Relaxed structures from a DFT study of these cases:
- an O vacancy near the interface of amorphous Al2O3 on amorphous In3GaZn2O8
- an O vacancy with added N near the interface of amorphous Al2O3 on amorphous In3GaZn2O8

They can include metastable forms and reference structures, such as a clean host or a free molecule. Learned potentials proposed many of the starting structures, and made any amorphous part.

A periodic cell (Al52Ga10In30NO157Zn20, charge +2, net moment 1 μB), relaxed in r2SCAN:
270
Lattice="11 0 0 0 11 0 0 0 26.1985" pbc="T T T"
O 0.391 10.153 0.167
In 8.261 3.51 0.251
Ga 5.177 4.886 0.262
O 7.531 9.33 0.326
In 2.304 3.601 0.566
Zn 3.591 0.335 0.778
Zn 7.009 0.142 0.896
O 9.147 5.229 0.94
O 5.876 3.163 1.005
N 6.126 6.527 1.029
In 9.434 9.158 1.137
In 3.22 7.419 1.211
O 1.178 7.818 1.22
O 3.611 5.221 1.29
In 0.036 6.027 1.447
Zn 10.918 2.345 1.615
O 9.047 2.276 1.669
O 3.211 9.678 1.739
O 3.214 2.048 1.894
Zn 1.273 9.882 1.974
O 0.875 3.955 2.261
O 6.534 6.342 2.3
O 5.787 0.121 2.411
O 9.449 7.52 2.433
O 8.798 10.598 2.543
O 0.778 0.809 2.627
Zn 8.443 5.816 2.649
In 5.288 2.148 2.706
O 3.945 7.256 3.13
Zn 4.073 5.215 3.292
Ga 2.274 1.585 3.478
Zn 8.802 2.829 3.476
O 0.577 6.53 3.623
O 0.193 9.476 3.642
In 4.232 9.539 3.56
Ga 10.201 0.089 3.671
O 7.107 2.021 3.883
O 4.835 3.661 4.019
O 9.313 4.627 3.975
Ga 10.218 7.771 4.131
In 7.216 10.81 4.153
O 3.529 0.446 4.266
In 0.605 4.441 4.293
O 6.085 9.051 4.265
Zn 2.318 7.124 4.36
O 9.99 1.662 4.564
O 2.658 5.281 4.762
In 6.446 7.124 4.807
O 1.75 2.631 4.893
O 8.546 7.272 5.048
O 2.934 8.757 5.184
Zn 1.18 9.55 5.369
O 8.94 10.306 5.44
In 6.272 3.006 5.544
O 6.814 5.152 5.6
O 10.868 8.149 5.906
Zn 4.313 0.619 6.035
O 6.359 0.591 5.983
In 8.94 5.074 6.061
In 3.03 4.016 6.282
O 0.106 4.913 6.261
O 5.054 6.983 6.332
In 9.115 1.193 6.439
Zn 1.15 1.637 6.522
O 4.484 2.52 6.527
O 8.063 3.088 6.702
In 8.952 8.53 6.874
O 1.158 10.713 6.856
Zn 0.379 6.616 7.088
In 3.837 8.37 7.154
Zn 5.814 5.513 7.319
O 10.578 2.144 7.455
O 9.37 6.481 7.645
O 4.281 10.402 7.584
O 2.107 2.847 7.752
O 1.781 7.819 7.863
O 7.163 8.787 7.901
In 6.422 10.813 7.984
O 4.125 4.768 8.085
Ga 0.932 9.533 8.223
O 8.365 0.604 8.329
In 3.996 2.575 8.678
In 7.758 2.831 8.829
O 10.168 9.199 8.765
O 5.937 1.76 8.876
O 6.811 4.874 8.873
In 0.355 3.057 9.115
Zn 8.633 5.638 9.239
O 4.367 8.12 9.24
O 9.416 3.889 9.69
Zn 2.276 7.564 9.826
O 1.817 9.689 9.837
In 6.561 8.199 9.863
In 3.966 10.17 9.899
O 3.251 1.123 9.994
In 4.801 5.228 10.064
O 6.108 10.249 10.142
In 9.237 0.102 10.153
O 10.844 1.35 10.322
Ga 10.152 8.083 10.327
O 1.843 3.776 10.364
O 8.491 7.247 10.372
O 0.521 6.93 10.58
Zn 1.481 0.465 10.659
O 4.634 3.271 10.7
O 7.941 1.699 10.835
Zn 5.953 1.672 10.908
O 3.2 6.355 11.042
O 6.015 6.533 11.111
Ga 2.991 2.771 11.544
O 9.859 9.547 11.495
In 9.207 2.969 11.848
In 1.429 5.338 11.821
O 3.741 9.561 12.007
Zn 7.864 6.412 12.111
O 2.09 1.317 12.302
In 4.5 7.506 12.285
O 10.849 4.003 12.372
O 7.926 4.549 12.556
O 5.315 1.242 12.668
O 6.261 8.589 12.654
O 2.907 4.111 12.816
Zn 5.532 10.362 12.805
O 9.999 1.398 13.263
Ga 9.925 8.977 13.275
O 8.71 7.573 13.46
Ga 0.815 1.438 13.576
In 2.459 9.471 13.639
O 0.626 8.386 13.715
O 0.906 5.67 13.982
O 3.409 7.531 13.994
Al 10.953 4.227 14.097
Ga 5.884 2.071 14.182
O 5.679 3.914 14.233
Al 7.533 4.228 14.251
Zn 3.852 4.522 14.329
O 7.698 2.421 14.432
In 7.139 8.493 14.562
O 1.312 10.96 14.562
O 0.919 2.889 14.703
O 6.347 10.437 14.665
O 9.412 9.923 14.803
Al 0.751 7.087 14.927
O 9.436 4.505 14.953
In 9.125 1.073 15.184
O 7.285 5.704 15.342
O 3.045 9.374 15.723
O 10.206 7.243 15.84
Al 3.636 7.625 15.839
O 5.243 1.565 15.901
O 4.049 5.755 15.895
Al 8.986 5.941 15.928
O 5.615 7.677 15.935
O 1.915 6.862 16.209
Al 6.137 0.055 16.273
O 2.993 3.506 16.269
Al 9.761 8.949 16.285
Al 1.796 10.517 16.252
Al 1.215 2.626 16.447
Al 5.773 5.843 16.373
O 8.076 8.471 16.608
O 10.382 2.045 16.665
Al 2.381 5.174 16.686
O 7.819 0.384 16.782
O 2.027 1.129 16.887
Al 4.535 2.861 16.923
O 0.274 9.708 16.939
O 0.646 4.269 17.085
O 5.738 4.167 17.21
Al 9.793 3.54 17.434
O 5.494 9.851 17.407
O 8.907 5.125 17.504
Al 6.538 8.274 17.468
O 8.048 2.855 17.84
O 3.857 7.738 17.865
O 6.639 6.399 17.95
Al 7.28 4.436 18.079
O 2.586 10.244 18.237
Al 7.936 1.197 18.337
Al 4.082 9.39 18.343
O 4.197 2.003 18.417
O 2.559 5.28 18.445
Al 2.535 1.112 18.695
Al 0.821 9.587 18.669
O 1.428 2.531 18.879
Al 2.705 6.943 18.934
Al 1.134 4.332 19.088
O 6.485 0.601 19.191
O 10.179 3.451 19.237
O 1.315 7.965 19.153
O 6.84 8.551 19.234
O 10.146 9.052 19.295
O 9.326 0.85 19.395
O 0.058 5.696 19.536
O 0.779 0.15 19.607
Al 10.892 1.815 19.59
Al 7.225 6.82 19.655
O 7.494 4.708 19.85
Al 5.054 1.536 19.909
Al 10.675 7.406 19.931
Al 9.435 5.001 20.008
O 8.925 6.773 20.059
O 4.553 9.347 20.166
Al 6.402 10.005 20.256
Al 9.492 10.317 20.289
O 3.365 0.867 20.397
O 3.408 6.794 20.547
O 5.918 6.393 20.819
O 5.83 2.853 20.927
O 1.911 4.257 20.906
O 7.972 10.15 21.098
Al 6.141 4.649 21.214
O 0.447 1.851 21.329
Al 4.814 7.756 21.283
O 5.57 0.344 21.404
Al 0.979 0.125 21.484
Al 3.827 10.494 21.48
Al 2.958 5.488 21.635
O 2.149 9.76 21.609
O 9.772 4.615 21.727
O 0.171 7.391 21.65
O 10.434 10.344 21.766
O 6.151 8.692 22.049
Al 1.422 3.044 22.096
Al 6.379 1.71 22.228
O 4.412 4.669 22.305
Al 1.735 8.083 22.432
Al 0.16 5.71 22.53
Al 7.585 9.417 22.648
O 8.068 2.075 22.708
O 7.187 4.782 22.703
O 3.696 8.04 22.712
O 1.917 6.254 22.82
Al 8.71 3.796 22.878
O 2.826 2.354 23.001
O 0.714 4.023 23.313
O 4.005 10.758 23.343
O 1.057 0.372 23.462
Al 4.141 3.406 23.523
O 9.023 8.78 23.454
Al 10.48 9.914 23.452
O 5.508 2.28 23.657
O 7.041 10.808 23.706
Al 2.707 0.798 23.885
O 0.783 8.753 23.893
O 10.175 5.906 24.002
Al 8.32 1.075 24.217
Al 6.604 5.609 24.156
Al 4.103 7.698 24.362
Al 5.399 10.523 24.432
O 9.826 0.245 24.539
O 9.286 3.486 24.531
Al 9.307 7.318 24.461
O 5.032 6.233 24.713
O 7.583 6.956 24.789
Al 10.921 4.19 24.857
O 5.348 8.84 25.032
O 6.611 4.245 25.249
Al 0.519 0.716 25.309
O 4.049 3.52 25.323
O 2.755 7.942 25.444
Al 5.742 2.389 25.506
O 2.357 0.799 25.571
O 7.463 1.621 25.657
Al 0.951 8.442 25.671
O 5.158 0.634 25.799
O 0.403 2.463 25.849
O 10.194 7.864 25.855
Al 6.63 7.964 25.947
O 0.975 5.067 25.984

A periodic cell (Al52Ga10In30NO157Zn20, charge +1), relaxed in r2SCAN:
270
Lattice="11 0 0 0 11 0 0 0 26.1985" pbc="T T T"
O 0.305 10.097 0.179
In 8.249 3.459 0.414
O 7.406 9.298 0.471
In 2.491 3.658 0.663
Zn 6.885 0.163 0.805
Zn 3.578 0.321 0.757
Ga 5.615 5.158 1.001
O 9.213 5.154 0.965
In 3.345 7.425 1.077
O 5.927 3.178 1.172
O 1.211 7.761 1.19
In 9.334 9.054 1.161
O 3.756 5.146 1.454
In 0.077 5.978 1.472
O 9.142 2.193 1.742
Zn 0.008 2.326 1.674
O 3.236 9.643 1.686
O 3.25 1.992 1.915
Zn 1.29 9.749 1.96
O 0.974 3.923 2.284
O 5.8 0.087 2.422
O 9.439 7.417 2.431
O 0.832 0.731 2.62
O 6.466 5.789 2.587
O 8.834 10.502 2.601
Zn 8.402 5.693 2.664
In 5.286 2.083 2.816
O 3.922 7.264 3.095
Zn 4.084 5.17 3.421
Ga 2.31 1.509 3.493
In 4.269 9.455 3.526
Ga 10.275 0.031 3.619
Zn 8.841 2.724 3.556
O 0.574 6.473 3.625
O 0.214 9.391 3.643
O 7.132 1.947 3.934
O 9.395 4.519 3.994
Ga 10.19 7.688 4.139
O 4.72 3.53 4.195
O 6.133 8.915 4.186
In 7.24 10.691 4.156
O 3.568 0.371 4.26
In 0.627 4.399 4.332
Zn 2.316 7.109 4.286
O 10.04 1.528 4.616
In 6.415 6.894 4.565
O 2.646 5.279 4.825
O 1.771 2.566 4.897
O 8.525 7.145 5.029
O 2.955 8.706 5.19
Zn 1.182 9.454 5.377
O 8.893 10.184 5.527
In 6.303 2.871 5.629
O 6.835 4.997 5.636
O 10.85 8.071 5.908
Zn 4.305 0.49 6.047
O 6.347 0.477 5.988
In 8.94 5.007 6.058
In 3.138 3.897 6.209
O 5.133 6.917 6.243
O 0.086 4.831 6.305
In 9.154 1.06 6.483
Zn 1.182 1.579 6.539
O 4.504 2.367 6.604
O 8.121 2.966 6.742
O 1.196 10.644 6.845
In 8.893 8.424 6.854
Zn 0.383 6.55 7.086
In 3.885 8.254 7.117
Zn 5.859 5.481 7.299
O 10.619 1.968 7.535
O 4.288 10.295 7.603
O 2.116 2.844 7.738
O 9.361 6.427 7.656
O 1.791 7.755 7.859
O 7.161 8.736 7.965
In 6.423 10.756 8.007
O 4.171 4.718 8.064
Ga 0.938 9.469 8.21
O 8.354 0.546 8.377
In 3.991 2.546 8.701
In 7.773 2.78 8.849
O 10.178 9.154 8.77
O 5.944 1.716 8.903
O 6.826 4.835 8.895
In 0.376 3.028 9.107
O 4.373 8.027 9.229
Zn 8.638 5.601 9.255
O 9.437 3.853 9.701
Zn 2.285 7.505 9.81
O 1.81 9.653 9.835
In 6.563 8.161 9.901
In 3.947 10.108 9.865
O 3.256 1.078 9.996
In 4.822 5.213 10.043
In 9.271 0.082 10.168
O 6.071 10.205 10.18
Ga 10.159 8.054 10.325
O 10.853 1.354 10.393
O 1.838 3.745 10.388
O 8.503 7.207 10.402
O 0.53 6.904 10.598
Zn 1.494 0.442 10.659
O 4.631 3.257 10.711
Zn 5.953 1.637 10.909
O 7.95 1.674 10.865
O 3.206 6.319 11.055
O 6.014 6.501 11.151
O 9.86 9.518 11.502
Ga 3.002 2.758 11.564
In 9.227 2.958 11.847
In 1.431 5.319 11.835
O 3.729 9.545 12.002
Zn 7.873 6.395 12.138
O 2.105 1.296 12.318
In 4.484 7.489 12.296
O 10.825 4.041 12.41
O 7.954 4.542 12.601
O 5.304 1.241 12.672
O 6.245 8.581 12.672
O 2.899 4.093 12.841
Zn 5.521 10.357 12.775
O 10.005 1.405 13.278
Ga 9.924 8.97 13.282
O 8.706 7.572 13.491
Ga 0.822 1.447 13.582
In 2.459 9.504 13.647
O 0.63 8.403 13.724
O 0.916 5.679 14.02
O 3.398 7.561 14.008
Al 10.942 4.251 14.134
Ga 5.89 2.067 14.179
O 5.676 3.914 14.245
Al 7.519 4.232 14.282
Zn 3.846 4.513 14.352
O 7.699 2.43 14.456
In 7.136 8.527 14.567
O 1.307 10.978 14.589
O 0.913 2.902 14.703
O 6.354 10.476 14.658
O 9.406 9.934 14.801
Al 0.76 7.112 14.939
O 9.445 4.508 15.051
In 9.135 1.084 15.191
O 7.277 5.726 15.353
O 3.054 9.416 15.731
Al 3.638 7.666 15.847
O 5.244 1.597 15.905
O 4.05 5.797 15.897
Al 8.969 6.001 15.949
O 10.215 7.275 15.85
O 5.619 7.714 15.943
O 1.919 6.912 16.23
Al 6.143 0.091 16.273
O 3.003 3.552 16.251
Al 9.764 8.979 16.288
Al 1.807 10.558 16.285
Al 1.209 2.67 16.444
Al 5.769 5.892 16.391
O 8.082 8.481 16.614
O 10.377 2.082 16.678
Al 2.388 5.218 16.675
O 7.827 0.417 16.784
O 2.028 1.191 16.888
Al 4.546 2.908 16.915
O 0.645 4.326 17.04
O 0.257 9.756 16.959
O 5.734 4.223 17.222
Al 9.752 3.603 17.367
O 5.487 9.888 17.388
O 8.884 5.2 17.536
Al 6.536 8.321 17.48
O 8.027 2.916 17.831
O 3.846 7.785 17.864
O 6.625 6.453 17.982
Al 7.262 4.502 18.112
O 2.562 10.309 18.204
Al 7.921 1.25 18.336
Al 4.058 9.453 18.314
O 4.21 2.082 18.414
O 2.532 5.321 18.441
Al 2.534 1.199 18.7
Al 0.803 9.674 18.693
O 1.427 2.622 18.875
Al 2.682 6.99 18.92
Al 1.058 4.403 19.013
O 6.477 0.661 19.177
O 10.181 3.527 19.17
O 1.332 8.06 19.19
O 6.845 8.622 19.229
O 9.306 0.889 19.395
O 0.02 5.798 19.407
O 10.152 9.114 19.356
Al 10.862 1.881 19.544
O 0.785 0.252 19.592
Al 7.226 6.906 19.702
Al 5.078 1.635 19.923
O 7.513 4.796 19.878
Al 10.698 7.46 19.943
Al 9.434 5.08 19.957
O 8.937 6.862 20.127
O 4.453 9.437 20.112
Al 6.38 10.037 20.316
Al 9.399 10.358 20.327
O 3.345 1.007 20.375
O 3.388 6.785 20.53
O 5.9 6.461 20.853
O 5.853 2.949 20.962
O 1.762 4.407 20.99
Al 4.738 7.841 21.234
O 7.926 10.23 21.196
O 0.362 1.948 21.296
Al 6.194 4.723 21.279
O 5.541 0.468 21.363
Al 3.827 10.652 21.435
Al 0.907 0.255 21.494
O 9.864 4.674 21.634
Al 2.965 5.502 21.635
O 0.419 7.294 21.644
O 2.126 9.948 21.571
O 6.058 8.861 21.826
O 10.426 10.358 21.752
Al 1.335 3.099 22.109
Al 6.516 1.764 22.264
O 4.42 4.762 22.395
Al 1.668 8.407 22.362
O 8.164 2.418 22.642
Al 0.184 5.673 22.569
O 3.534 8.101 22.648
O 7.183 4.937 22.813
Al 7.307 9.568 22.832
O 2.773 2.438 22.959
Al 8.831 4.126 22.967
O 2.115 6.09 23.122
O 3.973 10.935 23.277
O 1.004 0.508 23.423
O 0.594 4.001 23.382
Al 10.281 9.996 23.443
O 7.064 0.325 23.466
Al 4.121 3.405 23.529
O 8.851 8.893 23.499
O 5.555 2.396 23.675
O 9.885 5.908 23.775
O 0.643 8.861 23.837
Al 2.647 0.884 23.872
Al 3.325 7.055 24.042
Al 8.452 1.514 24.201
Al 6.539 5.655 24.285
Al 5.45 10.918 24.267
Al 9.207 7.362 24.393
O 6.024 9.272 24.356
O 9.775 0.358 24.529
O 9.288 3.39 24.615
O 4.906 6.441 24.714
O 7.534 6.996 24.801
Al 0.007 3.855 25.018
Al 0.494 0.625 25.321
O 3.963 3.389 25.304
O 2.565 7.898 25.32
O 2.32 0.654 25.546
O 6.534 4.423 25.503
Al 5.67 2.585 25.593
Al 6.537 8.227 25.624
O 7.426 1.745 25.668
Al 0.855 8.442 25.651
O 5.153 0.737 25.813
O 10.14 7.814 25.8
O 0.408 2.331 25.899
O 0.995 4.957 25.988
N 5.248 6.936 26.173

A periodic cell (Al52Ga10In30NO157Zn20, charge +3, net moment 2 μB), relaxed in r2SCAN:
270
Lattice="11 0 0 0 11 0 0 0 26.1985" pbc="T T T"
Ga 5.065 4.814 0.097
O 7.726 9.681 0.158
O 0.335 10.09 0.154
In 8.156 3.612 0.396
In 2.322 3.629 0.69
Zn 3.632 0.303 0.755
O 5.85 3.142 0.926
N 5.958 7.45 1.116
In 9.5 9.147 1.05
Zn 7.569 0.466 1.161
O 3.672 5.28 1.222
In 3.257 7.478 1.169
O 1.192 7.808 1.173
In 10.884 6.103 1.366
O 6.248 6.323 1.534
Zn 10.851 2.236 1.633
O 9.022 5.067 1.562
O 8.939 2.124 1.678
O 3.266 9.68 1.764
O 3.291 2.019 1.917
Zn 1.324 9.818 1.954
O 0.9 3.749 2.263
O 5.995 0.138 2.372
O 9.54 7.56 2.355
O 0.798 0.731 2.597
O 8.875 10.521 2.587
In 5.395 2.114 2.684
O 3.895 7.26 3.107
Zn 4.231 5.303 3.292
Zn 8.63 5.822 3.293
Ga 2.307 1.507 3.456
Zn 8.893 2.695 3.558
O 0.59 6.44 3.568
In 4.249 9.418 3.616
O 0.311 9.427 3.686
Ga 10.285 10.991 3.687
O 5.259 3.841 3.782
O 7.184 1.95 3.997
Ga 10.327 7.781 4.068
In 0.751 4.395 4.25
In 7.219 10.707 4.197
O 3.549 0.359 4.263
O 9.557 4.343 4.35
O 6.099 8.927 4.34
Zn 2.344 7.006 4.368
O 10.067 1.489 4.666
O 2.803 5.151 4.656
O 8.617 7.162 4.783
O 1.773 2.551 4.869
O 2.897 8.671 5.212
In 6.282 3.136 5.504
In 6.625 7.263 5.467
Zn 1.209 9.524 5.476
O 8.927 10.154 5.514
O 7.04 5.154 5.904
O 10.928 8.024 5.875
O 6.32 0.432 5.996
Zn 4.339 0.642 6.025
Zn 1.008 1.655 6.436
O 4.458 2.59 6.437
In 2.821 4.063 6.435
In 9.323 4.447 6.443
O 0.719 4.857 6.381
O 4.865 6.748 6.396
In 9.138 1.032 6.524
O 7.917 2.816 6.804
In 9.122 8.399 6.885
O 0.812 10.743 6.885
Zn 0.508 6.576 7.128
O 10.427 2.583 7.228
In 3.777 8.291 7.157
Zn 5.746 5.302 7.404
O 7.12 8.411 7.517
O 9.53 6.207 7.62
O 4.247 10.329 7.568
O 2.072 2.577 7.803
O 1.762 7.876 7.9
In 6.444 10.67 7.919
O 4.034 4.641 8.182
Ga 0.88 9.584 8.308
O 8.391 0.439 8.383
In 3.997 2.439 8.644
O 10.145 9.027 8.741
O 5.901 1.59 8.919
In 7.664 2.724 8.915
O 6.777 4.766 8.987
In 0.338 2.952 9.12
O 4.372 8.002 9.2
Zn 8.642 5.506 9.259
In 6.529 7.942 9.613
O 9.38 3.742 9.738
O 10.941 1.03 9.901
Zn 2.2 7.548 9.863
O 1.846 9.614 9.871
O 6.248 9.98 9.948
In 4.048 10.056 9.874
O 3.363 0.997 10.035
In 4.688 5.17 10.138
In 9.171 0.07 10.288
O 8.441 7.157 10.298
Ga 10.095 8.003 10.34
O 1.778 3.739 10.382
Zn 1.568 0.407 10.647
O 0.458 6.856 10.594
O 4.585 3.204 10.706
Zn 5.844 1.631 10.943
O 7.881 1.654 10.906
O 3.133 6.355 11.068
O 5.954 6.499 11.099
O 9.823 9.475 11.494
Ga 2.951 2.782 11.565
In 1.361 5.311 11.846
In 9.053 3.002 11.973
O 3.775 9.544 11.995
Zn 7.761 6.491 12.128
O 2.028 1.334 12.262
In 4.489 7.485 12.297
O 10.772 3.968 12.412
O 7.856 4.623 12.598
O 5.295 1.187 12.706
O 6.244 8.527 12.737
O 2.904 4.133 12.811
Zn 5.511 10.307 12.899
O 9.971 1.326 13.185
Ga 9.92 8.957 13.294
O 8.71 7.56 13.469
Ga 0.778 1.431 13.561
In 2.456 9.464 13.623
O 0.627 8.381 13.693
O 0.869 5.667 13.985
O 3.379 7.535 13.992
Al 10.915 4.231 14.137
Ga 5.893 2.056 14.189
O 7.724 2.438 14.338
O 5.656 3.894 14.265
Al 7.483 4.263 14.288
Zn 3.818 4.492 14.368
O 1.317 10.964 14.532
In 7.153 8.491 14.606
O 0.895 2.876 14.682
O 6.375 10.456 14.692
O 9.407 9.923 14.807
Al 0.745 7.097 14.921
O 9.406 4.506 15.018
In 9.122 1.07 15.165
O 7.261 5.739 15.362
O 3.064 9.405 15.701
O 10.203 7.269 15.834
Al 3.625 7.649 15.839
O 5.265 1.59 15.916
O 4.035 5.785 15.893
Al 8.964 5.99 15.95
O 5.602 7.708 15.952
O 2.996 3.536 16.233
O 1.906 6.893 16.203
Al 1.814 10.544 16.23
Al 6.146 0.078 16.298
Al 9.768 8.97 16.305
Al 1.209 2.647 16.436
Al 5.746 5.884 16.398
O 10.369 2.071 16.634
O 8.081 8.473 16.625
Al 2.363 5.202 16.679
O 7.836 0.413 16.771
O 2.041 1.16 16.854
Al 4.538 2.899 16.917
O 0.291 9.74 16.907
O 0.64 4.311 17.012
O 5.725 4.21 17.218
Al 9.782 3.596 17.367
O 5.497 9.876 17.419
O 8.9 5.19 17.532
Al 6.53 8.297 17.482
O 8.039 2.919 17.785
O 3.844 7.763 17.864
O 6.62 6.438 17.965
Al 7.265 4.489 18.09
O 2.593 10.284 18.212
Al 7.941 1.269 18.307
Al 4.072 9.414 18.335
O 4.19 2.065 18.416
O 2.543 5.304 18.437
Al 0.827 9.628 18.636
Al 2.537 1.159 18.67
O 1.426 2.581 18.823
Al 2.688 6.969 18.934
O 6.474 0.688 19.137
Al 1.11 4.372 19.079
O 1.31 8.013 19.133
O 10.191 3.499 19.168
O 6.833 8.597 19.236
O 10.134 9.098 19.231
O 9.325 0.907 19.356
Al 10.887 1.867 19.548
O 0.047 5.753 19.47
O 0.78 0.2 19.551
Al 7.218 6.867 19.669
Al 5.055 1.624 19.92
O 7.485 4.764 19.856
Al 9.429 5.043 19.948
Al 10.661 7.453 19.89
O 8.921 6.822 20.044
O 4.555 9.402 20.152
Al 6.39 10.101 20.183
Al 9.483 10.364 20.228
O 3.343 0.934 20.38
O 3.378 6.839 20.556
O 5.906 6.456 20.828
O 1.859 4.312 20.924
O 5.842 2.925 20.956
O 7.956 10.222 21.029
O 0.456 1.884 21.286
Al 6.156 4.718 21.255
Al 4.807 7.816 21.287
Al 0.985 0.163 21.415
O 5.582 0.431 21.357
Al 3.814 10.56 21.43
O 9.818 4.608 21.629
O 0.158 7.44 21.607
O 2.141 9.793 21.564
Al 2.918 5.541 21.654
O 10.43 10.394 21.699
Al 1.365 3.091 22.101
O 6.129 8.764 22.095
Al 6.467 1.771 22.241
O 4.378 4.726 22.312
Al 1.708 8.117 22.395
Al 0.078 5.751 22.486
Al 7.564 9.56 22.598
O 8.115 2.311 22.744
O 3.659 8.058 22.7
O 7.173 4.957 22.764
O 1.833 6.272 22.838
O 2.774 2.404 23.025
Al 8.795 4.125 23.007
O 3.979 10.839 23.25
O 1.033 0.381 23.43
O 0.606 4.018 23.354
O 8.992 8.925 23.43
Al 10.478 10.013 23.392
Al 4.13 3.43 23.485
O 7.042 0.029 23.582
O 5.537 2.368 23.658
O 9.763 5.917 23.707
Al 2.677 0.818 23.869
O 0.731 8.784 23.856
Al 8.391 1.295 24.211
Al 6.597 5.819 24.199
Al 9.25 7.418 24.346
Al 4.112 7.804 24.347
Al 5.397 10.677 24.302
O 9.831 0.329 24.519
O 9.272 3.518 24.69
O 4.976 6.309 24.76
O 7.538 7.19 24.833
O 5.349 9.011 24.91
Al 10.995 3.852 24.963
Al 0.523 0.63 25.303
O 3.996 3.536 25.291
O 6.678 4.533 25.37
O 2.757 8.025 25.412
Al 5.728 2.3 25.499
O 2.333 0.673 25.556
O 7.465 1.724 25.65
Al 0.954 8.414 25.614
O 5.059 0.677 25.696
O 10.222 7.711 25.78
Al 6.71 8.409 25.827
O 0.425 2.341 25.891
O 0.828 4.981 26.031
